Relaxed structures: Fm-3m CaF2(110) on Pnma Sb2S3(100)

2 cells of CaF2(110) on 1 of Sb2S3(100), with [1-10] along [010]; the film is strained by +3.4% and +0.0% in the plane and −1.2% along its normal. The learned potential PET-MAD placed the film on the substrate, for up to three pairs of terminations. DFT then relaxed up to 6 Å on each side of the interface, with the rest of the substrate held and the rest of the film rigid, and the same atoms of each slab alone.

The strained slab of Fm-3m CaF2(110) alone (20 Ca and 40 F atoms), relaxed in r2SCAN+rVV10:
60
Lattice="3.8389 0 0 0 11.2201 0 0 0 30.24" pbc="T T F"
F 0.96 1.207 6.596
F 0.96 3.829 6.598
F 0.96 6.817 6.596
F 0.96 9.439 6.597
Ca 2.879 2.518 6.773
Ca 2.879 8.127 6.773
Ca 0.96 5.322 8.408
Ca 0.959 10.932 8.407
F 2.879 1.1 8.518
F 2.879 3.934 8.52
F 2.879 6.71 8.518
F 2.879 9.543 8.519
F 0.959 1.118 10.38
Ca 2.878 2.516 10.418
F 0.959 3.913 10.38
F 0.959 6.728 10.38
Ca 2.878 8.126 10.418
F 0.959 9.523 10.38
F 2.877 1.105 12.28
F 2.878 3.926 12.279
Ca 0.958 5.32 12.28
F 2.877 6.715 12.28
F 2.878 9.536 12.279
Ca 0.958 10.93 12.28
F 0.958 1.121 14.174
Ca 2.877 2.515 14.174
F 0.958 3.91 14.175
F 0.958 6.731 14.174
Ca 2.877 8.125 14.174
F 0.958 9.52 14.175
F 2.877 1.105 16.07
F 2.878 3.926 16.069
Ca 0.958 5.32 16.069
F 2.877 6.715 16.07
F 2.878 9.536 16.069
Ca 0.958 10.93 16.069
F 0.958 1.121 17.964
Ca 2.877 2.515 17.964
F 0.958 3.91 17.964
F 0.958 6.731 17.964
Ca 2.877 8.125 17.964
F 0.958 9.52 17.964
Ca 0.958 5.32 19.828
Ca 0.958 10.93 19.828
F 2.878 1.107 19.867
F 2.878 3.922 19.868
F 2.878 6.717 19.867
F 2.878 9.533 19.868
F 0.961 1.128 21.726
F 0.961 3.902 21.727
F 0.961 6.738 21.726
F 0.961 9.513 21.727
Ca 2.879 2.515 21.844
Ca 2.879 8.125 21.844
Ca 0.961 5.32 23.468
Ca 0.961 10.93 23.468
F 2.881 1.016 23.66
F 2.88 4.014 23.668
F 2.881 6.626 23.66
F 2.88 9.624 23.668
